Relaxed structures: I41/amd Sn(100) on Pnma TiB(001)

2 cells of Sn(100) on 2 of TiB(001), with [010] along [010]; the film is strained by +4.4% and −4.2% in the plane and +0.1% along its normal. The learned potential PET-MAD placed the film on the substrate, for up to three pairs of terminations. DFT then relaxed up to 6 Å on each side of the interface, with the rest of the substrate held and the rest of the film rigid, and the same atoms of each slab alone.

The interface (B24Sn16Ti24), relaxed in r2SCAN+rVV10:
64
Lattice="6.0944 0 0 0 6.1006 0 0 0 38.4" pbc="T T F"
Ti 2.283 4.271 7.582
Ti 5.33 4.271 7.582
B 0.761 5.835 7.86
B 3.808 5.835 7.86
B 2.284 0.202 8.534
B 5.332 0.202 8.534
Ti 0.761 1.95 8.693
Ti 3.808 1.95 8.693
Ti 0.76 4.994 9.909
Ti 3.807 4.994 9.909
B 2.284 3.222 9.954
B 5.331 3.222 9.954
B 0.761 2.857 10.863
B 3.808 2.857 10.863
Ti 2.285 1.078 10.974
Ti 5.332 1.078 10.974
Ti 2.286 4.133 12.139
Ti 5.333 4.133 12.139
B 0.762 5.918 12.246
B 3.81 5.918 12.246
B 2.285 0.184 13.146
B 5.333 0.184 13.146
Ti 0.762 1.967 13.247
Ti 3.809 1.967 13.247
Ti 0.762 5.018 14.411
Ti 3.809 5.018 14.411
B 2.285 3.234 14.512
B 5.333 3.234 14.512
B 0.762 2.868 15.415
B 3.809 2.868 15.415
Ti 2.285 1.086 15.523
Ti 5.333 1.086 15.523
Ti 2.286 4.136 16.696
Ti 5.332 4.136 16.696
B 0.762 5.913 16.799
B 3.809 5.912 16.802
B 2.286 0.185 17.713
B 5.332 0.185 17.713
Ti 0.762 1.949 17.753
Ti 3.809 1.95 17.753
B 2.286 3.241 19.039
B 5.333 3.241 19.039
Ti 0.762 5.034 18.951
Ti 3.809 5.035 18.962
B 0.762 2.892 19.791
B 3.809 2.887 19.789
Ti 2.284 1.175 20.097
Ti 5.335 1.175 20.097
Sn 0.762 5.495 21.884
Sn 3.81 5.565 21.924
Sn 0.762 2.574 22.233
Sn 3.809 2.65 22.211
Sn 0.763 5.606 24.948
Sn 3.811 5.71 24.961
Sn 0.763 2.542 25.222
Sn 3.811 2.622 25.222
Sn 3.811 0.938 28.066
Sn 0.767 1.206 28.064
Sn 3.811 3.989 28.066
Sn 0.767 4.256 28.064
Sn 0.76 2.558 30.846
Sn 3.805 2.638 30.848
Sn 0.76 5.609 30.846
Sn 3.805 5.688 30.848

The strained slab of I41/amd Sn(100) alone (Sn16), relaxed in r2SCAN+rVV10:
16
Lattice="6.0944 0 0 0 6.1006 0 0 0 21.6" pbc="T T F"
Sn 3.798 0.949 6.574
Sn 0.751 0.961 6.574
Sn 0.751 4.012 6.574
Sn 3.798 3.999 6.574
Sn 0.758 2.437 9.323
Sn 3.806 2.525 9.323
Sn 0.758 5.487 9.322
Sn 3.806 5.575 9.323
Sn 3.811 0.808 12.301
Sn 0.767 1.076 12.299
Sn 3.811 3.859 12.301
Sn 0.767 4.126 12.299
Sn 0.76 2.429 15.081
Sn 3.805 2.508 15.083
Sn 0.76 5.479 15.081
Sn 3.805 5.558 15.083

The interface (B24Sn16Ti24), relaxed in r2SCAN+rVV10:
64
Lattice="6.0944 0 0 0 6.1006 0 0 0 38.4" pbc="T T F"
Ti 2.284 1.151 7.593
Ti 5.332 1.151 7.593
B 0.76 2.709 7.725
B 3.807 2.709 7.725
Ti 2.285 4.114 8.582
Ti 5.332 4.114 8.582
B 0.761 5.915 8.839
B 3.808 5.915 8.839
B 2.284 0.15 9.692
B 5.332 0.15 9.692
Ti 0.76 1.946 9.857
Ti 3.808 1.946 9.857
Ti 0.761 4.99 10.963
Ti 3.808 4.99 10.963
B 2.284 3.22 11.093
B 5.332 3.22 11.093
B 0.76 2.865 12
B 3.808 2.865 12
Ti 2.285 1.068 12.103
Ti 5.332 1.068 12.103
Ti 2.285 4.133 13.248
Ti 5.333 4.133 13.248
B 0.762 5.917 13.349
B 3.809 5.917 13.349
B 2.285 0.184 14.26
B 5.333 0.184 14.26
Ti 0.762 1.967 14.361
Ti 3.809 1.967 14.361
Ti 0.762 5.013 15.524
Ti 3.809 5.013 15.524
B 2.286 3.231 15.618
B 5.333 3.231 15.619
B 0.762 2.863 16.533
B 3.809 2.863 16.533
Ti 2.286 1.1 16.635
Ti 5.333 1.101 16.636
Ti 2.286 4.125 17.791
Ti 5.333 4.125 17.791
B 0.762 5.912 17.891
B 3.81 5.912 17.891
B 2.286 0.148 18.715
B 5.333 0.148 18.717
Ti 0.764 1.978 18.956
Ti 3.809 1.978 18.957
B 2.286 3.31 19.961
B 5.333 3.31 19.96
Ti 0.763 4.995 20.046
Ti 3.81 4.995 20.046
Sn 2.287 1.119 21.281
Sn 5.334 1.119 21.271
Sn 2.287 4.207 22.351
Sn 5.334 4.21 22.354
Sn 2.302 1.785 24.329
Sn 5.349 1.766 24.324
Sn 2.303 4.938 25.255
Sn 5.351 4.897 25.259
Sn 5.343 0.22 27.985
Sn 2.299 0.487 27.983
Sn 5.343 3.27 27.985
Sn 2.299 3.537 27.983
Sn 2.292 1.84 30.765
Sn 5.337 1.919 30.767
Sn 2.292 4.89 30.765
Sn 5.337 4.97 30.767

The interface (B24Sn16Ti24), relaxed in r2SCAN+rVV10:
64
Lattice="6.0944 0 0 0 6.1006 0 0 0 38.4" pbc="T T F"
Ti 2.28 1.105 7.502
Ti 5.327 1.105 7.502
Ti 2.283 4.132 8.51
Ti 5.33 4.132 8.51
B 0.757 5.927 8.61
B 3.805 5.927 8.61
B 2.283 0.151 9.546
B 5.33 0.151 9.546
Ti 0.761 1.974 9.635
Ti 3.808 1.974 9.635
Ti 0.76 4.988 10.769
Ti 3.807 4.988 10.769
B 2.284 3.221 10.92
B 5.331 3.221 10.92
B 0.76 2.857 11.821
B 3.807 2.857 11.821
Ti 2.285 1.068 11.91
Ti 5.332 1.068 11.91
Ti 2.285 4.133 13.061
Ti 5.333 4.133 13.061
B 0.762 5.917 13.162
B 3.809 5.917 13.162
B 2.285 0.184 14.073
B 5.333 0.184 14.073
Ti 0.762 1.967 14.174
Ti 3.809 1.967 14.174
Ti 0.762 5.018 15.339
Ti 3.809 5.018 15.339
B 2.285 3.241 15.437
B 5.333 3.24 15.439
Ti 2.285 1.1 16.429
Ti 5.332 1.101 16.429
B 0.761 2.872 16.35
B 3.81 2.872 16.35
Ti 2.285 4.124 17.617
Ti 5.333 4.136 17.629
B 0.763 5.919 17.701
B 3.808 5.919 17.701
B 2.285 0.169 18.517
B 5.333 0.178 18.512
Ti 0.782 1.956 18.745
Ti 3.788 1.956 18.744
B 2.285 3.288 19.928
B 5.333 3.367 19.86
Ti 0.81 5.123 19.916
Ti 3.76 5.123 19.916
B 0.75 2.99 20.699
B 3.821 2.99 20.698
Sn 5.332 1.186 21.337
Sn 5.335 4.346 22.317
Sn 2.285 5.807 22.429
Sn 2.287 2.66 22.473
Sn 5.33 1.043 24.767
Sn 2.285 4.015 25.172
Sn 2.283 0.929 25.255
Sn 5.332 4.061 25.294
Sn 5.332 2.379 28.138
Sn 2.288 2.647 28.136
Sn 5.332 5.43 28.138
Sn 2.288 5.697 28.136
Sn 2.281 0.949 30.918
Sn 5.326 1.028 30.92
Sn 2.281 4 30.918
Sn 5.326 4.079 30.92
